Relaxed structures: amorphous Ge23Si7Se70

A learned potential made each cell by melting and quenching, and set its density. DFT then relaxed only the atoms.

A cell of the glass (Ge18Se56Si6), relaxed in r2SCAN-D3:
80
Lattice="13.866 0 0 0 13.866 0 0 0 13.866" pbc="T T T"
Si 12.241 5.335 0.207
Se 8.458 4.68 0.435
Se 0.522 6.02 0.574
Se 3.489 4.338 0.888
Se 6.461 7.063 1.107
Se 3.696 13.166 1.282
Se 0.437 2.198 1.413
Ge 4.973 8.843 1.408
Ge 9.796 3.148 1.584
Si 1.375 4.267 1.787
Se 11.189 13.284 2.242
Se 11.602 4.492 2.251
Se 6.166 10.498 2.541
Se 4.852 4.049 2.787
Si 5.261 6.3 2.933
Se 3.459 7.693 2.867
Ge 4.372 11.89 3.141
Se 8.739 2.166 3.462
Se 12.48 11.872 3.606
Ge 0.335 2.292 3.783
Se 2.317 10.871 3.848
Se 1.197 4.498 4.043
Ge 10.578 0.807 4.061
Se 1.873 0.612 4.3
Se 9.112 9.702 4.499
Se 5.453 13.274 4.705
Se 7.683 4.845 4.783
Se 6.205 6.743 4.961
Se 12.232 2.166 5.109
Ge 10.743 11.323 5.127
Se 11.084 6.426 5.535
Se 9.678 13.339 5.795
Se 5.934 11.307 5.899
Ge 10.183 8.499 6.24
Ge 2.177 10.673 6.21
Ge 1.593 0.369 6.645
Se 1.338 8.504 6.786
Se 8.105 4.128 6.943
Se 11.757 10.142 6.895
Se 0.528 12.162 7.095
Se 3.864 4.364 7.379
Ge 9.869 5.692 7.427
Se 4.167 11.169 7.43
Se 0.525 2.235 7.687
Se 3.678 0.537 7.76
Se 8.862 7.756 8.059
Ge 2.749 2.579 8.47
Se 4.809 7.78 8.494
Se 11.606 4.904 8.84
Ge 2.504 8.306 8.839
Si 4.037 5.755 9.179
Se 6.511 11.287 9.594
Se 6.211 1.15 9.684
Se 9.967 12.47 9.815
Se 1.955 6.319 10.011
Se 2.689 10.362 10.047
Se 12.677 9.576 10.487
Se 8.803 3.235 10.595
Se 5.71 5.093 10.578
Se 2.748 2.78 10.849
Se 13.499 12.993 10.806
Ge 5.119 2.832 11.024
Ge 10.576 4.777 10.965
Se 7.658 9.853 11.048
Si 11.706 11.613 10.989
Ge 5.84 13.076 11.063
Ge 0.662 10.862 11.175
Si 8.886 11.672 11.672
Se 3.532 13.167 11.675
Se 9.757 6.85 11.807
Se 12.271 3.87 12.331
Se 7.439 13.038 12.803
Ge 8.166 2.838 12.857
Se 10.654 11.258 13.028
Se 4.441 9.557 13.092
Se 5.853 2.323 13.207
Se 11.419 7.356 13.391
Ge 3.271 11.582 13.45
Se 0.994 10.884 13.536
Se 9.819 1.403 13.827

A cell of the glass (Ge19Se56Si5), relaxed in r2SCAN-D3:
80
Lattice="13.8679 0 0 0 13.8679 0 0 0 13.8679" pbc="T T T"
Ge 6.949 6.835 0.253
Se 10.546 4.819 0.449
Se 0.534 4.41 0.479
Se 2.799 8.842 0.724
Se 7.11 9.153 0.807
Se 7.249 3.437 0.911
Se 3.957 1.353 1.411
Se 12.863 7.807 1.599
Se 3.888 5.293 1.66
Ge 5.164 3.297 2.009
Se 7.783 5.46 2.005
Se 4.396 11.782 2.028
Se 0.554 13.46 2.212
Ge 13.279 5.591 2.265
Se 11.649 11.001 2.429
Se 11.343 4.224 2.576
Ge 3.074 9.988 2.801
Ge 4.327 13.797 3.288
Ge 11.592 8.775 3.379
Si 13.511 11.761 3.46
Se 9.466 7.847 3.655
Se 6.374 8.52 4.038
Se 6.558 13.865 4.136
Se 0.77 5.768 4.21
Se 1.208 10.253 4.215
Se 5.444 3.66 4.311
Se 4.036 8.383 4.298
Si 0.732 0.373 4.358
Se 1.808 3.695 4.455
Se 13.748 2.371 4.979
Se 2.903 0.343 5.14
Si 6.689 1.988 5.208
Se 8.974 2.266 5.26
Se 13.137 12.873 5.441
Se 12.32 8.773 5.598
Ge 6.797 9.796 5.998
Ge 9.917 8.199 6.134
Se 8.943 10.632 6.236
Se 4.869 11.127 6.444
Se 4.387 5.841 6.465
Se 11.467 4.358 7.217
Se 5.885 1.984 7.333
Ge 9.247 3.457 7.297
Se 7.906 5.347 7.557
Ge 5.743 4.354 7.719
Se 6.632 8.34 7.978
Ge 4.068 7.623 8.146
Se 1.324 5.575 8.215
Se 5.936 12.196 8.24
Se 2.369 3.645 8.974
Se 2.618 0.188 9.053
Se 13.418 1.653 9.082
Se 12.767 8.182 9.069
Ge 11.631 3.147 9.233
Se 9.466 2.228 9.353
Ge 6.834 10.289 9.369
Si 4.444 4.396 9.691
Se 9.18 10.578 9.683
Se 2.254 10.139 9.827
Ge 0.028 6.34 10.062
Se 4.562 6.508 10.359
Ge 2.171 12.345 10.658
Se 12.008 4.941 10.956
Se 12.427 9.379 11.042
Ge 3.421 1.165 11.094
Se 5.209 2.712 11.1
Ge 13.745 1.114 11.393
Se 5.756 9.831 11.4
Se 13.802 12.625 11.467
Ge 0.88 9.294 11.616
Se 1.197 6.973 12.004
Se 8.198 6.957 12.087
Se 9.232 10.738 12.076
Se 3.835 13.003 12.23
Se 1.701 2.252 12.327
Si 7.662 9.158 12.476
Se 11.88 1.622 12.739
Ge 12.402 3.886 13.199
Se 4.783 5.997 13.496
Se 1.313 10.464 13.636

A cell of the glass (Ge18Se56Si6), relaxed in r2SCAN-D3:
80
Lattice="13.866 0 0 0 13.866 0 0 0 13.866" pbc="T T T"
Se 6.978 3.641 0.448
Se 12.673 3.845 0.379
Se 12.389 7.818 0.369
Se 1.931 9.55 1.011
Se 10.513 4.084 1.224
Se 5.903 13.771 1.217
Si 3.874 0.881 1.421
Se 5.373 7.037 1.444
Ge 10.307 1.748 1.61
Se 7.082 8.668 1.631
Se 2.07 13.42 1.939
Se 12.485 0.936 2.002
Se 1.907 7.472 2.092
Ge 13.45 7.671 2.512
Se 4.237 2.71 2.731
Se 8.37 11.625 2.69
Se 2.069 3.628 2.809
Se 11.848 12.687 2.871
Ge 6.309 12.677 3.297
Se 9.05 1.495 3.581
Se 4.86 10.826 3.595
Se 12.706 5.842 3.78
Se 12.648 9.382 3.92
Ge 9.74 13.121 3.925
Se 9.393 7.378 4.152
Se 2.056 13.647 4.27
Si 11.517 7.568 4.816
Se 6.178 5.631 5.104
Ge 3.294 11.765 5.075
Se 6.341 0.181 5.171
Ge 1.848 3.769 5.21
Ge 8.401 9.287 5.395
Se 13.559 2.835 5.567
Se 2.244 9.691 5.558
Se 2.274 6.001 5.922
Se 3.633 2.722 6.342
Se 9.556 12.618 6.272
Se 10.453 10.357 6.433
Ge 4.357 4.991 6.498
Ge 6.824 12.071 6.695
Se 11.815 7.746 7.041
Si 7.222 5.868 7.138
Se 3.967 12.753 7.16
Se 9.099 4.69 7.413
Se 0.981 10.426 7.392
Se 7.931 8.003 7.649
Si 13.467 2.679 7.83
Se 11.488 1.617 8.278
Se 5.448 5.386 8.546
Ge 10.015 6.744 8.531
Se 13.349 4.84 8.617
Ge 2.943 11.105 8.561
Se 4.509 9.312 8.75
Se 1.137 1.314 8.818
Se 7.442 13.312 8.776
Se 12.548 11.978 9.408
Ge 12.968 0.427 9.68
Se 8.181 9.692 10.291
Se 5.751 12.751 10.305
Ge 5.877 10.359 10.392
Se 2.421 12.199 10.617
Se 13.851 4.582 10.892
Se 6.711 2.298 10.985
Se 0.356 8.855 11.045
Ge 0.28 11.215 10.992
Se 10.018 3.933 11.274
Se 12.654 0.904 11.983
Ge 12.204 3.234 11.957
Se 7.78 6.843 12.427
Ge 8.499 2.64 12.512
Se 4.279 5.118 12.528
Se 5.044 9.584 12.497
Se 8.669 10.43 12.509
Ge 5.215 2.952 12.705
Se 3.422 1.461 13.095
Si 7.105 8.944 13.218
Se 13.47 11.649 13.222
Ge 0.095 9.317 13.379
Se 9.244 0.692 13.566
Si 6.176 5.801 13.586

A cell of the glass (Ge19Se57Si6), relaxed in r2SCAN-D3:
82
Lattice="13.9763 0 0 0 13.9763 0 0 0 13.9763" pbc="T T T"
Ge 9.071 1.058 0.346
Se 7.489 13.236 0.574
Se 8.377 3.173 0.958
Se 1.578 6.73 1.183
Se 4.824 1.98 1.609
Se 10.697 0.665 1.989
Se 11.421 5.59 1.994
Se 8.388 7.81 2.014
Se 10.839 11.109 2.276
Se 12.086 9.13 2.484
Se 0.097 2.959 2.676
Ge 10.471 7.464 3.148
Ge 9.448 2.569 3.158
Se 7.726 9.738 3.151
Se 13.665 13.127 3.258
Se 3.394 4.366 3.356
Ge 12.79 4.693 3.686
Se 2.853 0.669 4.174
Ge 11.789 12.07 4.221
Ge 1.836 2.846 4.283
Se 7.578 1.222 4.379
Se 4.101 8.023 4.356
Se 7.122 5 4.577
Ge 6.091 9.274 4.837
Se 0.119 6.255 4.908
Ge 1.183 13.229 5.043
Ge 4.846 4.755 5.204
Se 5.785 11.624 5.186
Se 10.264 7.186 5.437
Se 11.616 3.655 5.475
Se 1.959 11.049 5.511
Si 7.222 2.986 5.714
Se 12.484 10.376 5.82
Se 10.608 13.455 5.77
Se 3.948 6.694 6.259
Ge 9.625 9.452 6.275
Ge 13.507 4.614 6.541
Se 1.452 3.16 6.605
Se 5.152 3.004 6.736
Ge 3.949 11.522 6.682
Se 7.143 8.261 6.75
Se 13.959 0.003 7.083
Se 8.876 2.551 7.226
Ge 12.053 12.257 7.224
Se 3.946 13.65 7.731
Se 4.019 9.771 8.276
Se 10.355 8.337 8.4
Si 6.288 9.609 8.41
Se 9.356 4.557 8.488
Se 7.351 11.631 8.509
Se 13.193 5.25 8.781
Ge 1.831 13.707 8.766
Se 11.697 1.68 9.11
Si 11.387 3.939 9.379
Se 11.297 12.148 9.446
Se 1.778 1.677 10.089
Ge 10.807 9.85 10.091
Se 6.851 8.341 10.208
Se 1.353 12.074 10.375
Se 6.371 12.03 10.628
Se 12.602 8.476 10.821
Ge 11.468 1.749 11.474
Se 1.684 6.609 11.617
Si 7.258 10.152 11.563
Ge 1.095 0.07 11.724
Se 11.49 4.124 11.668
Se 9.441 0.674 11.996
Se 5.465 1.947 12.122
Se 9.487 10.297 12.076
Se 4.188 8.892 12.33
Se 12.972 0.432 12.76
Se 2.279 10.073 13.104
Se 12.662 8.715 13.195
Ge 0.976 8.106 13.327
Se 2.034 3.319 13.369
Si 2.544 5.529 13.452
Se 6.088 9.741 13.513
Si 4.308 3.148 13.687
Se 4.818 5.383 13.659
Se 4.055 12.593 13.698
Se 2.086 13.832 13.879
Ge 5.561 0.44 13.962

A cell of the glass (Ge18Se55Si5), relaxed in r2SCAN-D3:
78
Lattice="13.7558 0 0 0 13.7558 0 0 0 13.7558" pbc="T T T"
Se 13.227 5.235 0.611
Se 4.336 4.236 0.704
Se 8.603 13.199 0.939
Ge 1.019 7.051 0.992
Se 1.414 1.723 1.171
Se 13.02 8.546 1.478
Se 8.165 1.394 2.146
Se 7.499 5.319 2.512
Se 1.066 12.232 2.737
Se 2.419 7.677 2.809
Se 8.364 8.905 3.009
Se 10.892 5.931 3.13
Se 5.541 6.323 3.313
Se 12.076 2.28 3.382
Se 3.266 12.295 3.506
Ge 0.384 8.661 3.61
Si 8.843 6.748 3.664
Ge 9.952 1.259 3.75
Se 0.765 4.504 3.84
Se 10.261 12.67 4.099
Se 5.419 2.114 4.33
Se 3.125 3.417 4.287
Se 0.156 10.871 4.405
Se 6.536 11.967 4.429
Ge 11.021 4.022 4.622
Ge 7.465 9.859 5.029
Se 9.067 2.857 5.269
Ge 6.161 6.59 5.6
Se 13.242 7.803 5.615
Se 2.8 13.307 5.615
Ge 0.196 5.518 5.802
Se 8.517 6.488 5.897
Si 4.604 0.894 5.973
Se 5.517 8.849 5.995
Si 9.887 12.279 6.324
Si 3.497 4.03 6.456
Se 9.263 10.088 6.555
Ge 6.341 13.027 6.558
Se 11.973 4.547 6.714
Se 5.532 4.891 7.094
Se 8.485 0.05 7.312
Se 11.91 12.213 7.337
Se 1.971 5.442 7.401
Se 3.769 2.111 7.746
Se 1.502 10.676 8.222
Se 5.619 11.481 8.318
Se 12.67 1.398 8.901
Se 0.869 8.813 9.536
Ge 11.291 13.179 9.524
Se 9.191 6.585 9.688
Ge 12.233 9.5 9.773
Se 9.474 2.728 9.913
Se 5.885 13.175 9.935
Se 1.939 0.236 10.125
Si 1.319 11.749 10.204
Se 12.735 5.044 10.324
Se 8.962 10.648 10.337
Ge 11.786 2.88 10.48
Se 4.952 5.779 10.76
Se 6.327 3.886 10.873
Ge 8.581 4.67 10.958
Se 12.917 11.68 11.016
Ge 10.986 6.403 11.299
Ge 3.77 13.097 11.299
Se 7.398 9.216 11.444
Ge 7.793 12.317 11.52
Se 2.061 3.444 11.75
Se 2.904 10.949 11.697
Se 11.966 8.359 12.017
Se 9.003 0.332 12.514
Ge 3.474 5.366 12.572
Se 12.191 1.957 12.681
Se 2.265 7.36 12.712
Se 9.743 5.213 12.952
Se 4.794 0.604 13.071
Se 6.977 10.853 13.178
Ge 0.233 3.22 13.477
Ge 3.246 2.3 13.584

A cell of the glass (Ge18Se56Si6), relaxed in r2SCAN-D3:
80
Lattice="13.866 0 0 0 13.866 0 0 0 13.866" pbc="T T T"
Si 9.588 0.985 0.215
Se 10.85 5.544 0.217
Si 6.728 8.045 0.253
Ge 5.651 11.381 0.267
Se 11.76 1.713 0.385
Se 1.592 0.395 0.845
Se 13.691 8.218 0.944
Se 9.349 12.672 0.893
Ge 10.62 3.52 1.408
Se 0.589 4.367 1.352
Se 7.185 6.085 1.374
Si 3.296 12.812 1.419
Se 5.487 13.468 1.405
Se 8.464 2.556 1.45
Se 1.975 8.075 1.84
Se 6.519 9.758 1.757
Ge 1.95 5.858 2.719
Se 4.061 5.018 3.02
Ge 0.925 13.742 3.048
Ge 13.514 4.033 3.461
Se 2.698 12.308 3.585
Se 11.201 3.802 3.701
Se 12.924 12.453 3.792
Se 8.105 7.842 4.304
Se 0.985 1.944 4.369
Se 4.257 8.584 4.509
Se 0.596 5.732 4.746
Se 11.561 0.157 4.827
Se 6.909 5.968 5.103
Ge 4.309 6.221 5.255
Se 2.066 8.794 5.329
Se 6.786 11.368 5.422
Ge 8.105 9.512 6.014
Ge 13.326 1.136 6.089
Se 5.938 3.277 6.322
Se 10.407 10.002 6.537
Se 10.783 6.278 6.842
Se 12.768 3.192 7.062
Se 4.641 0 7.194
Se 0.948 13.617 7.254
Ge 7.35 5.062 7.522
Se 8.248 0.829 7.593
Se 2.216 8.48 7.631
Ge 6.064 12.023 7.595
Si 6.122 1.641 7.842
Se 2.626 3.564 7.864
Si 9.993 8.177 7.866
Se 7.718 8.455 8.097
Se 2.739 10.55 8.588
Se 5.402 6.113 8.831
Se 12.947 10.607 8.837
Se 7.94 12.751 8.881
Se 5.05 10.388 8.999
Se 11.363 0.179 9.116
Ge 11.52 5.79 9.06
Ge 13.438 12.903 9.051
Ge 12.169 2.384 9.244
Se 13.86 6.088 9.329
Ge 4.318 4.125 9.443
Ge 1.28 4.124 9.733
Se 5.791 2.342 9.992
Se 10.49 3.866 10.009
Se 10.774 7.847 9.994
Se 0.122 2.346 10.741
Ge 6.958 7.189 10.935
Ge 13.678 10.606 11.11
Se 10.207 11.139 11.119
Se 0.793 12.796 11.075
Se 2.947 4.701 11.302
Se 1.372 8.864 11.549
Se 7.799 4.946 11.747
Se 8.765 0.915 11.962
Se 6.634 11.496 11.992
Ge 8.744 12.459 12.48
Se 5.103 7.819 12.6
Se 0.031 7.297 12.655
Se 11.857 10.453 12.659
Se 8.762 8.272 13.006
Si 8.683 6.018 13.509
Se 3.317 11.071 13.822
